Relaxed structures: amorphous SiO2/HfO2 with an oxide layer of 50% Bi and 50% Ce

Each slab has the added oxide between SiO2 below and HfO2 above. Learned potentials melted, quenched and relaxed it. DFT then relaxed only its middle, for up to 12 steps.

A slab (Bi4Ce4Hf24O110Si24), relaxed in r2SCAN:
166
Lattice="10.5 0 0 0 10.5 0 0 0 30" pbc="T T F"
O 3.78 10.468 5.413
O 1.109 0.936 5.492
O 9.047 0.356 5.703
O 6.567 9.819 5.672
O 8.426 7.992 5.83
Si 2.573 0.771 6.173
Si 8.095 9.594 6.204
Si 10.237 1.318 6.327
O 10.096 2.97 6.337
O 6.473 6.124 6.329
Si 5.128 10.182 6.337
O 3.135 2.263 6.511
O 8.878 5.301 6.576
Si 7.968 6.648 6.686
O 5.051 3.951 6.856
O 5.435 1.147 7.019
O 4.681 8.892 7.222
Si 4.541 2.48 7.307
Si 9.962 4.317 7.299
Si 5.628 5.337 7.48
O 0.673 5.413 7.579
O 2.347 10.496 7.608
O 8.275 9.634 7.817
O 10.433 0.871 7.882
O 2.32 7.533 7.997
O 4.578 6.407 8.087
Si 3.906 7.888 8.236
O 7.896 7.128 8.255
Si 0.96 6.769 8.473
O 10.276 7.886 8.46
Si 1.273 0.52 8.713
O 9.624 3.639 8.746
O 6.603 4.826 8.678
Si 8.754 8.41 8.769
O 4.354 2.448 8.914
O 1.83 1.849 9.446
O 4.206 8.537 9.664
O 0.983 9.932 9.907
Si 3.174 2.577 9.985
O 1.216 6.203 9.97
O 2.794 4.117 10.185
Si 6.817 5.433 10.219
Si 9.238 3.903 10.288
O 8.435 8.816 10.267
O 6.265 6.968 10.373
O 8.468 5.343 10.452
O 8.266 2.73 10.793
Si 2.402 5.516 10.849
Si 4.844 7.602 10.812
O 3.794 6.347 10.987
O 0.006 3.919 11.335
O 3.673 1.888 11.366
O 6.15 4.66 11.47
Si 1.037 9.476 11.501
Si 8.443 9.469 11.746
O 7.825 0.445 11.83
O 1.624 8.05 11.911
O 10.017 9.442 12.144
Si 8.201 1.958 12.226
O 4.722 8.391 12.181
O 1.889 0.114 12.251
O 1.917 5.475 12.373
Si 2.79 1.368 12.612
O 7.551 8.56 12.713
Si 0.298 3.171 12.81
O 9.727 1.951 12.856
O 1.785 2.571 13.027
Ce 10.404 6.282 13.042
O 7.259 2.649 13.322
Ce 3.364 7.192 13.427
Ce 6.173 4.699 13.663
O 3.735 1.012 13.887
O 0.073 4.304 13.907
O 8.474 5.955 13.884
O 5.836 7.049 14.114
Si 6.678 8.45 14.099
O 4.008 5.134 14.187
O 5.732 9.778 14.387
O 1.298 7.01 14.5
O 3.161 9.028 14.657
Si 4.243 10.218 14.797
O 7.759 8.439 15.299
O 6.625 3.994 15.583
Bi 7.783 2.257 15.886
Bi 2.668 4.96 15.925
Bi 8.053 6.467 15.985
O 1.007 10.292 16.246
O 4.059 0.287 16.325
Bi 2.262 1.6 16.277
Ce 1.471 8.343 16.395
O 9.303 3.428 16.546
O 3.428 6.863 16.503
O 3.853 3.338 16.602
O 9.967 7.074 16.681
O 8.14 1.495 18.144
O 2.952 8.778 18.232
O 2.857 1.538 18.279
O 2.986 5.149 18.34
O 0.205 1.71 18.444
O 5.496 5.228 18.406
O 8.301 5.347 18.369
O 5.478 8.685 18.396
O 8.343 8.724 18.427
O 5.43 1.701 18.451
O 0.313 5.175 18.493
O 0.356 8.744 18.489
Hf 4.289 3.491 18.636
Hf 9.532 3.539 18.564
Hf 4.209 6.948 18.551
Hf 4.284 10.42 18.667
Hf 9.553 6.98 18.801
Hf 9.449 10.45 18.798
Hf 6.876 1.706 19.888
Hf 1.686 5.151 19.944
Hf 6.899 5.238 19.905
Hf 6.891 8.678 19.915
Hf 1.597 1.698 19.95
O 8.048 3.411 19.955
O 2.836 6.972 20.048
Hf 1.736 8.732 19.974
O 2.837 3.369 20.084
O 8.074 0.001 20.227
O 8.055 6.976 20.234
O 2.864 10.453 20.171
O 5.529 6.96 20.332
O 5.544 10.43 20.335
O 0.309 3.436 20.378
O 5.568 3.471 20.363
O 0.337 6.961 20.4
O 0.287 10.46 20.387
O 1.446 1.702 22.05
O 1.449 5.198 22.048
O 1.448 8.699 22.05
O 6.699 1.702 22.055
O 6.698 5.203 22.056
O 6.702 8.699 22.054
O 9.419 1.703 22.243
O 9.421 5.205 22.243
O 9.423 8.703 22.244
O 4.173 1.704 22.252
O 4.172 5.205 22.25
O 4.171 8.706 22.252
Hf 0.036 3.454 22.53
Hf 5.288 3.456 22.541
Hf 0.037 6.954 22.531
Hf 5.285 6.957 22.542
Hf 0.036 10.455 22.532
Hf 5.287 10.455 22.543
Hf 2.7 1.703 23.636
Hf 7.953 1.701 23.638
Hf 2.699 5.202 23.636
Hf 7.955 5.204 23.637
Hf 2.698 8.703 23.637
Hf 7.955 8.7 23.638
O 1.406 3.454 24.004
O 6.66 3.456 24.013
O 1.406 6.954 24.005
O 6.659 6.958 24.012
O 1.407 10.453 24.005
O 6.661 10.453 24.012
O 3.848 3.454 24.064
O 9.101 3.454 24.056
O 3.845 6.954 24.065
O 9.103 6.952 24.061
O 3.847 10.454 24.067
O 9.102 10.452 24.059

A slab (Bi4Ce4Hf24O110Si24), relaxed in r2SCAN:
166
Lattice="10.5 0 0 0 10.5 0 0 0 30" pbc="T T F"
O 0.8 4.905 5.479
O 2.121 7.28 5.462
O 0.813 2.128 5.824
O 10.127 7.461 5.833
O 3.674 9.359 5.768
O 4.831 1.484 5.872
O 3.021 3.514 5.939
Si 0.868 6.426 6.046
O 6.137 9.443 6.103
Si 1.425 3.586 6.227
O 0.05 10.174 6.237
Si 4.831 10.38 6.346
Si 3.241 7.932 6.434
Si 4.372 2.923 6.628
O 5.405 4.219 6.612
O 4.287 6.705 6.619
Si 9.913 8.779 6.787
O 6.742 6.724 6.855
Si 0.687 0.964 6.974
O 8.355 8.876 7.017
Si 6.857 8.357 7.099
Si 5.452 5.758 7.226
O 2.126 0.716 7.716
O 1.055 6.288 7.665
O 1.073 3.748 7.802
O 4.603 10.493 7.939
O 2.691 8.242 7.952
O 10.264 1.556 8.197
O 4.023 2.496 8.171
O 0.096 8.623 8.249
Si 3.498 0.993 8.569
Si 1.317 7.613 8.555
O 6.269 8.581 8.585
O 5.309 5.519 8.832
Si 0.381 2.865 8.957
O 9.942 3.831 9.811
O 7.281 0.149 9.864
O 1.58 2.485 10.044
Si 6.68 9.142 10.02
O 3.522 0.595 10.143
O 1.067 7.203 10.068
Si 4.912 5.306 10.393
O 7.773 2.847 10.463
O 5.138 3.714 10.614
O 7.655 8.108 10.805
Si 7.525 1.342 10.933
O 8.295 5.498 10.869
O 3.387 5.643 10.921
O 5.347 9.263 10.912
Si 8.845 3.981 10.998
O 2.817 8.745 11.025
Si 3.902 9.91 11.22
O 5.853 6.252 11.302
Si 1.366 8.143 11.342
O 0.36 9.417 11.461
Si 1.893 2.63 11.637
Si 7.407 6.664 11.56
O 8.867 0.828 11.709
O 6.083 1.488 11.776
Si 5.048 2.799 11.942
O 3.451 2.392 12.11
O 1.621 4.168 12.199
Si 10.276 0.221 12.268
O 0.915 1.47 12.338
Si 2.454 5.604 12.277
O 9.285 3.661 12.509
O 1.505 6.968 12.471
O 3.95 10.233 12.804
O 7.733 6.837 13.124
O 5.588 3.687 13.166
O 3.304 5.739 13.644
Bi 5.922 10.01 13.688
O 9.902 10.125 13.708
O 5.517 1.285 14.678
Ce 9.676 3.154 14.677
Bi 4.529 4.296 14.84
O 5.667 5.987 15.117
Hf 7.677 6.755 15.126
Bi 2.467 0.832 15.163
O 8.118 1.652 15.217
O 0.513 1.634 15.331
Ce 3.192 7.655 15.327
O 4.835 9.126 15.316
O 7.437 8.836 15.439
O 1.737 9.329 15.463
O 0.375 4.466 15.736
Si 6.602 1.77 15.797
O 8.274 4.939 15.838
Ce 9.743 9.666 15.778
O 9.578 7.431 16.019
O 6.203 3.301 16.191
O 2.22 6.346 16.562
O 6.449 0.747 17.054
O 3.177 1.249 17.065
Hf 6.071 8.717 17.064
O 6.951 6.88 17.157
Ce 0.012 5.76 17.298
O 4.296 7.549 17.287
O 9.854 0.273 17.488
Hf 6.934 4.809 17.464
O 7.584 9.408 18.334
O 1.799 4.686 18.438
O 4.929 4.914 18.392
Hf 3.251 6.12 18.4
O 8.609 5.008 18.553
O 4.973 9.77 18.631
O 1.641 9.937 18.68
O 6.899 3.041 18.773
Hf 3.312 0.618 18.897
O 0.885 7.182 18.904
O 10.316 2.864 19.039
Hf 6.754 0.799 19.053
Hf 0.008 0.841 19.209
O 4.928 1.726 19.701
O 1.914 1.771 19.808
O 8.517 1.383 19.862
O 6.311 7.248 19.914
Hf 8.595 3.528 20.031
O 3.325 7.372 19.964
Bi 8.186 8.167 19.993
Hf 1.415 3.696 20.12
Hf 5.165 3.695 20.089
Hf 1.542 8.595 20.134
Hf 4.945 8.575 20.319
O 3.327 4.492 20.604
O 10.383 9.822 20.632
O 3.257 9.854 20.715
O 6.695 9.867 20.699
O 6.825 4.526 20.766
O 10.242 4.65 20.763
O 1.515 3.393 22.337
O 5.012 3.395 22.339
O 8.513 3.39 22.341
O 1.514 8.642 22.353
O 5.012 8.643 22.353
O 8.513 8.639 22.351
O 1.514 0.668 22.54
O 5.017 0.668 22.542
O 8.514 0.662 22.545
O 1.513 5.92 22.538
O 5.019 5.92 22.542
O 8.516 5.918 22.538
Hf 3.265 4.808 22.823
Hf 6.767 4.805 22.826
Hf 10.264 4.805 22.823
Hf 3.264 10.055 22.836
Hf 6.763 10.053 22.838
Hf 10.266 10.053 22.836
Hf 1.516 2.144 23.922
Hf 5.015 2.143 23.923
Hf 8.515 2.139 23.925
Hf 1.515 7.386 23.932
Hf 5.017 7.388 23.934
Hf 8.516 7.386 23.932
O 3.261 3.436 24.294
O 6.761 3.432 24.295
O 10.268 3.434 24.294
O 3.264 8.681 24.308
O 6.76 8.68 24.309
O 10.265 8.681 24.308
O 3.265 0.997 24.353
O 6.765 0.994 24.358
O 10.265 0.995 24.355
O 3.265 6.241 24.352
O 6.77 6.239 24.356
O 10.264 6.239 24.354

A slab (Bi4Ce4Hf24O110Si24), relaxed in r2SCAN:
166
Lattice="10.5 0 0 0 10.5 0 0 0 30" pbc="T T F"
O 8.537 1.519 5.425
O 7.318 6.586 5.527
O 7.627 9.33 5.461
O 8.149 4.062 5.7
O 9.685 7.836 5.657
O 0.241 3.421 5.768
O 1.026 5.926 5.931
Si 9.214 2.897 6.084
O 5.529 4.662 6.072
Si 8.112 7.9 6.091
Si 7.677 0.293 6.156
O 2.837 4.144 6.319
Si 7.079 5.138 6.261
Si 0.442 7.311 6.51
O 6.146 0.677 6.589
Si 1.261 4.443 6.569
O 1.574 8.473 6.776
Si 4.309 4.074 6.998
O 4.557 2.524 7.31
O 8.451 0.153 7.574
O 9.367 2.627 7.682
O 7.882 7.853 7.712
Si 5.653 1.527 7.909
O 7.405 5.312 7.853
O 10.353 6.924 7.961
O 3.285 7.091 8.073
O 0.984 4.418 8.189
Si 2.449 8.462 8.159
Si 8.473 1.536 8.442
O 4.376 4.827 8.432
O 7.002 2.208 8.512
O 3.362 9.729 8.507
Si 7.291 6.694 8.701
O 5.745 7.101 8.85
Si 0.303 5.635 9.011
Si 4.351 6.326 9.008
O 5.228 0.684 9.162
O 1.335 8.573 9.37
O 9.543 5.088 9.898
Si 4.154 10.263 9.864
O 8.801 1.41 10.012
O 7.919 6.933 10.129
O 1.429 5.655 10.247
O 4.118 6.159 10.572
O 9.48 9.087 10.58
Si 0.605 9.344 10.606
O 0.803 0.452 10.654
O 3.308 0.718 10.847
O 4.952 9.188 10.791
O 1.765 2.898 10.94
Si 8.534 7.953 11.211
Si 1.931 1.329 11.431
Si 7.881 1.521 11.354
O 6.884 2.814 11.438
Si 1.575 4.433 11.369
O 6.873 0.286 11.46
Si 9.387 5.335 11.513
O 9.584 6.91 11.949
O 1.255 8.731 11.933
Si 6.05 9.515 11.993
Si 4.155 5.749 12.121
O 7.287 8.402 12.117
O 0.174 4.609 12.237
O 8.011 4.954 12.169
O 2.753 4.904 12.362
O 5.416 4.814 12.521
O 8.962 1.537 12.554
Si 6.8 3.955 12.583
O 3.929 7.1 12.93
O 1.914 1.291 13.048
Ce 1.318 7.22 13.385
O 5.364 9.691 13.416
O 7.154 3.393 14.048
Bi 9.158 2.351 14.424
Si 1.739 0.532 14.528
O 2.378 9.518 14.453
O 10.241 8.008 14.587
O 0.088 0.417 14.675
Bi 4.228 8.327 14.709
O 2.314 6.829 15.066
Hf 9.152 9.494 15.325
O 8.073 0.861 15.417
O 2.293 1.396 15.778
O 7.3 8.773 15.804
O 5.183 6.108 16.161
Bi 6.23 4.214 16.472
O 5.036 1.875 16.589
Ce 6.337 0.305 16.829
Bi 1.097 7.608 16.832
O 7.719 5.704 16.853
O 0.101 5.812 16.867
Hf 6.519 7.366 17.035
O 4.992 9 17.04
O 9.761 9.193 17.072
Ce 3.203 1.899 17.832
O 2.568 10.394 18.434
O 7.883 3.435 18.509
O 2.706 4.038 18.524
Ce 9.285 5.478 18.518
O 7.846 0.391 18.601
O 5.378 4.19 18.552
O 2.783 7.251 18.626
O 7.886 7.665 18.569
O 5.16 0.332 18.808
O 0.022 3.558 18.771
O 5.364 7.21 18.824
O 0.05 7.511 18.907
O 10.433 0.392 18.961
Hf 4.032 9.038 19.023
Hf 3.949 5.558 19.146
Hf 9.27 9.173 19.146
Hf 9.234 2.038 19.266
O 2.453 1.984 20.018
Hf 6.583 3.767 20.232
O 7.746 5.556 20.237
Hf 1.442 0.242 20.316
Hf 1.401 3.8 20.261
Hf 6.534 0.423 20.351
Hf 1.415 7.266 20.387
Hf 6.743 7.341 20.359
O 2.59 9.012 20.537
O 2.591 5.544 20.613
O 7.799 9.15 20.581
O 7.844 2.053 20.673
O 0.093 5.535 20.691
O 5.268 9.054 20.707
O 5.354 2.134 20.766
O 5.256 5.515 20.774
O 0.041 9.082 20.816
O 0.066 2.102 20.854
O 1.205 0.318 22.449
O 6.45 0.326 22.426
O 1.205 3.811 22.448
O 6.453 3.816 22.427
O 6.451 7.32 22.43
O 1.204 7.316 22.451
O 3.921 0.319 22.629
O 9.178 0.315 22.633
O 3.924 3.818 22.631
O 9.178 3.813 22.635
O 3.921 7.319 22.627
O 9.178 7.316 22.638
Hf 5.041 2.069 22.91
Hf 10.296 2.064 22.93
Hf 5.04 5.569 22.911
Hf 10.293 5.564 22.933
Hf 5.038 9.071 22.908
Hf 10.294 9.067 22.932
Hf 2.46 0.317 24.031
Hf 7.701 0.318 24.014
Hf 2.46 3.815 24.03
Hf 7.701 3.814 24.016
Hf 2.46 7.317 24.03
Hf 7.701 7.317 24.017
O 1.165 2.068 24.407
O 3.609 2.066 24.447
O 6.409 2.073 24.387
O 8.851 2.063 24.449
O 1.163 5.566 24.407
O 3.607 5.568 24.445
O 6.408 5.571 24.384
O 8.847 5.564 24.448
O 1.164 9.068 24.407
O 3.608 9.067 24.446
O 6.408 9.076 24.38
O 8.848 9.067 24.45

A slab (Bi4Ce4Hf24O110Si24), relaxed in r2SCAN:
166
Lattice="10.5 0 0 0 10.5 0 0 0 29" pbc="T T F"
O 0.289 7.352 5.009
O 8.168 8.371 5.007
O 5.524 9.154 5.139
O 7.539 0.433 5.167
O 8.546 5.795 5.217
O 2.95 8.216 5.214
O 7.878 3.098 5.543
Si 9.219 7.242 5.542
Si 7.068 9.426 5.609
O 3.415 0.221 5.869
O 9.895 1.526 5.936
O 10.325 4.081 5.914
Si 1.636 7.568 5.935
Si 4.06 9.236 5.868
Si 8.265 1.59 6.044
Si 8.732 4.411 6.035
O 1.94 2.366 6.062
Si 0.412 2.685 6.479
O 2.099 6.208 6.708
Si 2.875 1.327 6.913
O 1.203 8.597 7.125
O 9.375 7.399 7.159
O 7.112 9.356 7.241
O 4.313 8.902 7.419
O 7.849 1.303 7.623
O 4.19 2.051 7.559
O 8.316 4.594 7.579
Si 10.303 8.498 7.922
O 9.588 9.929 7.873
O 1.874 0.763 8.103
O 0.317 2.795 8.108
O 5.764 4.244 8.108
O 3.12 4.274 8.133
Si 2.657 5.803 8.182
Si 8.041 10.284 8.208
Si 4.426 3.384 8.461
O 3.954 6.67 8.638
Si 7.237 4.414 8.785
Si 4.139 8.299 8.9
Si 0.89 1.557 9.113
O 1.419 5.89 9.231
O 0.033 8.102 9.469
O 2.926 9.136 9.625
O 7.173 5.759 9.707
O 7.611 10.031 9.722
O 7.655 3.211 9.786
O 5.469 8.483 9.814
O 10.038 1.252 9.94
O 4.441 3.069 10.046
Si 0.48 6.741 10.228
O 2.057 1.373 10.29
O 9.591 5.967 10.592
Si 6.756 9.002 10.62
Si 2.606 10.367 10.69
Bi 9.408 3.052 10.883
Si 8.021 6.219 11.007
O 7.677 7.803 11.199
O 4.01 10.49 11.444
O 1.294 6.942 11.601
Si 4.574 3.018 11.654
O 1.439 9.892 11.696
O 5.696 1.878 12.023
O 6.44 9.791 12.014
O 5.045 4.407 12.334
Si 5.248 0.367 12.383
O 3.198 2.572 12.391
O 7.76 5.481 12.416
O 8.624 2.063 12.505
O 9.934 8.168 13.009
Si 0.697 7.081 13.123
Hf 0.804 9.791 13.477
O 0.37 5.635 13.704
O 4.926 0.121 13.927
Si 8.766 1.596 14.033
Ce 6.225 4.942 14.002
O 1.676 8.077 13.997
O 9.409 0.044 14.066
Ce 7.914 8.528 14.142
Bi 2.388 2.909 14.258
O 6.153 7.14 14.341
O 1.663 0.846 14.49
O 7.301 1.619 14.715
O 9.855 2.48 14.885
O 8.829 7.126 15.315
O 4.514 5.349 15.415
O 4.076 2.589 15.499
Bi 9.614 5.212 15.507
Ce 5.605 0.832 15.804
O 7.553 4.499 15.769
O 7.175 9.518 15.898
Hf 4.96 7.327 16.042
O 4.171 9.138 16.172
Bi 0.344 1.179 16.362
O 1.477 2.894 16.919
Ce 3.924 4.163 17.318
O 5.981 2.494 17.488
O 6.23 7.667 17.522
O 3.804 6.828 17.623
O 8.819 0.301 17.736
O 2.441 0.378 17.752
O 9.214 2.833 17.788
O 5.769 5.101 17.896
O 1.954 5.191 17.892
O 9.23 5.377 17.875
Hf 7.448 3.95 18.002
O 5.622 10.378 17.996
Hf 3.659 9.272 18.12
Hf 7.516 9.257 18.08
O 9.494 8.348 18.203
O 1.751 8.408 18.177
Hf 0.344 4.003 18.306
Si 0.378 8.799 18.962
O 3.891 2.581 19.118
Hf 5.666 1.403 19.349
Hf 5.595 6.619 19.316
Hf 2.33 1.404 19.422
Hf 9.056 1.385 19.362
Hf 2.374 6.583 19.365
O 0.515 2.358 19.513
Hf 9.076 6.627 19.496
O 7.383 2.551 19.58
O 7.403 7.78 19.62
O 4.017 7.946 19.72
O 0.365 10.259 19.7
O 7.475 5.202 19.777
O 3.929 5.297 19.837
O 7.425 10.49 19.832
O 3.899 0.073 19.872
O 0.373 5.14 19.925
O 0.442 7.595 20.037
O 2.181 1.084 21.511
O 5.677 1.081 21.509
O 9.18 1.079 21.509
O 2.173 6.332 21.505
O 5.68 6.33 21.507
O 9.182 6.329 21.507
O 2.178 3.806 21.7
O 5.68 3.804 21.701
O 9.18 3.801 21.696
O 2.18 9.058 21.702
O 5.679 9.054 21.699
O 9.18 9.053 21.698
Hf 0.428 4.923 21.989
Hf 3.929 4.922 21.988
Hf 7.431 4.921 21.989
Hf 0.43 10.174 21.992
Hf 3.93 10.175 21.993
Hf 7.43 10.172 21.991
Hf 2.179 2.338 23.093
Hf 5.679 2.336 23.092
Hf 9.18 2.337 23.091
Hf 2.178 7.586 23.089
Hf 5.679 7.587 23.089
Hf 9.18 7.586 23.09
O 0.43 1.046 23.465
O 3.93 1.047 23.466
O 7.429 1.045 23.461
O 0.427 3.488 23.518
O 3.929 3.488 23.518
O 7.431 3.487 23.519
O 0.429 6.295 23.463
O 3.925 6.296 23.456
O 7.431 6.295 23.459
O 0.428 8.737 23.519
O 3.93 8.737 23.518
O 7.428 8.736 23.518

A slab (Bi4Ce4Hf24O110Si24), relaxed in r2SCAN:
166
Lattice="10.5 0 0 0 10.5 0 0 0 30" pbc="T T F"
O 8.62 4.161 5.389
O 0.747 5.16 5.547
O 5.714 4.137 5.581
O 2.702 7.331 5.674
O 5.277 7.773 5.861
O 3.892 2.138 6.009
O 7.341 6.293 5.998
Si 7.195 4.681 6.059
Si 10.064 4.243 6.208
O 3.81 9.864 6.186
O 3.202 4.806 6.297
Si 2.022 5.938 6.264
Si 4.367 3.67 6.431
Si 3.845 8.242 6.428
O 0.061 2.708 6.558
O 7.486 8.92 6.647
Si 6.628 7.547 6.714
O 9.301 0.423 6.827
Si 3.911 0.792 6.967
Si 8.727 9.537 7.478
O 7.202 4.192 7.597
O 1.394 6.51 7.646
O 9.757 8.275 7.56
Si 9.943 1.676 7.682
O 9.688 4.899 7.66
O 2.667 0.768 7.977
O 5.21 1.019 7.963
O 4.679 3.568 8.021
O 3.847 7.892 8.033
O 6.277 7.185 8.281
Si 0.535 7.675 8.367
Si 8.517 4.153 8.517
O 8.979 2.593 8.633
O 1.433 8.998 8.61
O 0.371 0.977 8.813
Si 5.148 2.332 8.949
O 8.257 10.079 8.928
Si 1.675 0.043 9.014
Si 4.896 7.31 9.139
O 10.461 6.801 9.59
O 4.487 5.796 9.721
O 6.534 2.328 9.792
O 8.233 4.974 9.875
O 4.047 2.967 10.121
O 2.05 5.009 10.089
O 4.967 8.226 10.415
O 2.319 0.198 10.46
Si 3.647 4.578 10.455
Si 0.831 5.929 10.63
Si 8.406 9.984 10.575
O 8.484 1.016 11.076
O 9.79 9.194 11.06
O 7.03 9.424 11.241
Si 7.262 2.068 11.259
O 10.362 4.755 11.295
Si 8.699 4.783 11.419
O 1.179 7.136 11.667
Si 5.544 8.947 11.742
O 7.994 3.412 11.847
Si 2.759 10.485 12.005
O 3.531 4.511 12.068
Si 0.347 8.492 12.146
O 4.271 9.912 12.086
O 6.152 1.554 12.281
O 8.405 5.968 12.477
O 1.543 9.515 12.586
Ce 1.597 3.419 12.704
O 2.724 1.358 12.841
O 5.79 8.015 13.023
O 9.939 7.978 13.38
O 0.325 2.19 13.498
Bi 5.202 2.586 13.834
Si 9.275 6.518 13.796
O 10.427 5.415 14.101
O 2.325 3.51 14.742
O 7.028 2.734 14.804
O 4.573 0.894 14.899
Bi 5.781 7.284 14.933
O 8.282 6.918 15.017
Ce 1.641 1.089 15.181
O 1.005 9.425 15.566
O 4.163 8.507 15.779
Bi 0.944 4.65 15.946
O 6.701 8.921 15.936
O 2.353 6.253 16.058
Bi 8.29 2.147 16.336
O 0.486 2.231 16.259
Hf 5.005 10.271 16.423
Ce 2.082 8.159 16.724
Ce 8.798 8.659 16.665
O 9.455 0.198 16.901
O 6.626 0.91 17.044
O 3.091 0.286 17.061
O 10.345 7.2 17.223
O 0.773 4.546 18.57
O 5.274 4.515 18.648
O 8.064 7.32 18.563
O 5.06 9.773 18.631
O 1.19 9.758 18.745
O 1.232 1.848 18.811
O 8.347 2.007 18.756
O 8.277 4.822 18.803
O 4.77 1.809 18.893
Hf 9.976 6.059 18.921
O 8.255 9.914 18.895
Hf 10.038 0.73 19.016
Hf 2.963 0.86 19.034
Hf 6.584 0.844 19.112
O 1.753 6.99 19.074
O 4.483 6.985 19.078
Hf 6.51 5.969 19.179
Si 3.112 6.497 19.837
Hf 1.162 3.444 20.203
Hf 4.84 3.405 20.221
Hf 8.348 3.45 20.332
O 10.013 7.555 20.339
O 2.985 2.511 20.433
Hf 8.236 8.613 20.358
Hf 1.243 8.67 20.4
Hf 4.85 8.747 20.362
O 6.597 2.349 20.545
O 10.019 2.279 20.544
O 3.083 5.051 20.572
O 6.5 7.541 20.568
O 3.079 10.134 20.672
O 6.585 4.885 20.833
O 10.029 4.882 20.788
O 6.508 10.087 20.805
O 10.077 10.08 20.77
O 3.084 7.66 20.988
O 1.297 3.759 22.441
O 4.795 3.764 22.439
O 8.304 3.759 22.441
O 1.3 9.008 22.449
O 4.799 9.012 22.446
O 8.308 9.007 22.45
O 1.296 1.036 22.644
O 4.797 1.038 22.638
O 8.3 1.034 22.643
O 1.298 6.287 22.642
O 4.8 6.29 22.634
O 8.3 6.287 22.638
Hf 3.049 5.176 22.922
Hf 6.549 5.177 22.922
Hf 10.049 5.174 22.927
Hf 3.046 10.424 22.931
Hf 6.547 10.425 22.93
Hf 10.049 10.422 22.935
Hf 1.297 2.513 24.029
Hf 4.796 2.514 24.023
Hf 8.298 2.511 24.027
Hf 1.3 7.759 24.033
Hf 4.801 7.76 24.028
Hf 8.302 7.758 24.032
O 3.046 3.809 24.397
O 6.546 3.808 24.393
O 10.047 3.807 24.402
O 6.55 6.614 24.449
O 3.048 9.056 24.405
O 6.551 9.056 24.402
O 10.053 9.054 24.411
O 3.048 1.368 24.453
O 6.545 1.367 24.451
O 10.046 1.366 24.457
O 3.053 6.613 24.45
O 10.049 6.612 24.454
